Relaxed structures from a DFT study of gaseous CBr3I; name: tribromoiodomethane

They can include metastable forms and fragments. An ion may have rearranged or come apart. Learned potentials proposed many of the starting structures.

The neutral form of CBr3I (3 Br, 1 C and 1 I atoms, singlet), relaxed in ωB97X-D3(BJ):
5
pbc="F F F"
C 0.035 -0.004 -0.013
Br 0.535 -1.858 -0.014
Br 0.108 0.675 -1.808
Br 1.258 0.984 1.091
I -1.936 0.203 0.744

The cation of CBr3I (3 Br, 1 C and 1 I atoms, charge +1, doublet), relaxed in ωB97X-D3(BJ):
5
pbc="F F F"
C 0.151 -0.064 0.065
Br 0.557 -1.899 0.053
Br -0.144 0.651 -1.72
Br 1.342 0.981 1.076
I -1.905 0.331 0.526

The anion of CBr3I (3 Br, 1 C and 1 I atoms, charge -1, doublet), relaxed in ωB97X-D3(BJ):
5
pbc="F F F"
C 0.153 -0.014 -0.055
Br 0.661 -1.874 -0.029
Br 0.245 0.659 -1.861
Br 1.339 1.001 1.079
I -2.399 0.228 0.866
